Relaxed surfaces of ZnNb4S8 (F-43m)

Miller indices refer to the conventional cell with roughly a = 10.1 Å. A slab's termination, or an adsorbate's site, needn't be the most stable one. Unless it was free, the lattice is the bulk crystal's, which may come from another functional.

A (100) slab (8 Nb, 16 S and 2 Zn atoms), relaxed in r2SCAN:
26
Lattice="7.0952 0 0 0 7.0952 0 0 0 22.4821" pbc="T T F"
S 0 1.955 7.318
S 0 5.14 7.318
S 3.548 1.806 7.398
S 3.548 5.289 7.398
Nb 1.88 3.548 7.867
Nb 5.215 3.548 7.867
Zn 0 0 8.618
Nb 3.548 2.022 9.859
Nb 3.548 5.073 9.859
S 1.894 0 10.034
S 5.201 0 10.034
S 1.685 3.548 10.191
S 5.411 3.548 10.191
S 0 1.863 12.291
S 0 5.232 12.291
S 3.548 1.654 12.448
S 3.548 5.442 12.448
Nb 1.526 0 12.623
Nb 5.57 0 12.623
Zn 3.548 3.548 13.864
Nb 0 1.667 14.615
Nb 0 5.428 14.615
S 1.742 0 15.084
S 5.354 0 15.084
S 1.593 3.548 15.164
S 5.502 3.548 15.164

A (100) slab with H added as an adsorbate (1 H, 8 Nb, 16 S and 2 Zn atoms), relaxed in r2SCAN with the first 13 atoms held:
27
Lattice="7.0952 0 0 0 7.0952 0 0 0 22.4821" pbc="T T F"
S 3.548 1.806 6.148
S 0 1.955 6.068
S 0 5.14 6.068
S 3.548 5.289 6.148
Nb 1.88 3.548 6.617
Nb 5.215 3.548 6.617
Zn 0 0 7.368
Nb 3.548 2.022 8.609
Nb 3.548 5.073 8.609
S 1.894 0 8.784
S 5.201 0 8.784
S 1.685 3.548 8.941
S 5.411 3.548 8.941
S 7.004 1.882 11.092
S 7.004 5.213 11.092
Nb 5.514 0 11.241
S 3.497 1.638 11.208
S 3.497 5.458 11.208
Nb 1.445 0 11.456
Zn 3.401 3.548 12.511
Nb 0.188 1.576 13.389
Nb 0.188 5.519 13.389
S 5.509 3.548 13.672
S 1.964 0 13.865
S 5.503 0 13.867
S 1.642 3.548 14.046
H 5.157 3.548 14.972

A (100) slab (8 Nb, 16 S and 2 Zn atoms), relaxed in HSE06+D4 with the first 13 atoms held:
26
Lattice="7.0952 0 0 0 7.0952 0 0 0 22.4821" pbc="T T F"
S 3.548 1.806 6.148
S 0 1.955 6.068
S 0 5.14 6.068
S 3.548 5.289 6.148
Nb 1.88 3.548 6.617
Nb 5.215 3.548 6.617
Zn 0 0 7.368
Nb 3.548 2.022 8.609
Nb 3.548 5.073 8.609
S 1.894 0 8.784
S 5.201 0 8.784
S 1.685 3.548 8.941
S 5.411 3.548 8.941
S 0 1.865 11.02
S 0 5.231 11.02
S 3.548 1.624 11.142
S 3.548 5.471 11.142
Nb 1.494 0 11.312
Nb 5.602 0 11.312
Zn 3.548 3.548 12.529
Nb 0 1.622 13.313
Nb 0 5.473 13.313
S 1.782 0 13.728
S 5.313 0 13.728
S 1.557 3.548 13.796
S 5.538 3.548 13.796

A (100) slab with H added as an adsorbate (1 H, 8 Nb, 16 S and 2 Zn atoms), relaxed in HSE06+D4 with the first 13 atoms held:
27
Lattice="7.0952 0 0 0 7.0952 0 0 0 22.4821" pbc="T T F"
S 3.548 1.806 6.148
S 0 1.955 6.068
S 0 5.14 6.068
S 3.548 5.289 6.148
Nb 1.88 3.548 6.617
Nb 5.215 3.548 6.617
Zn 0 0 7.368
Nb 3.548 2.022 8.609
Nb 3.548 5.073 8.609
S 1.894 0 8.784
S 5.201 0 8.784
S 1.685 3.548 8.941
S 5.411 3.548 8.941
S 6.987 1.873 11.011
S 6.987 5.223 11.011
Nb 5.513 0 11.172
S 3.488 1.604 11.169
S 3.488 5.492 11.169
Nb 1.418 0 11.393
Zn 3.4 3.548 12.405
Nb 0.189 1.587 13.292
Nb 0.189 5.508 13.292
S 5.53 3.548 13.541
S 1.938 0 13.779
S 5.538 0 13.806
S 1.63 3.548 13.938
H 5.203 3.548 14.845
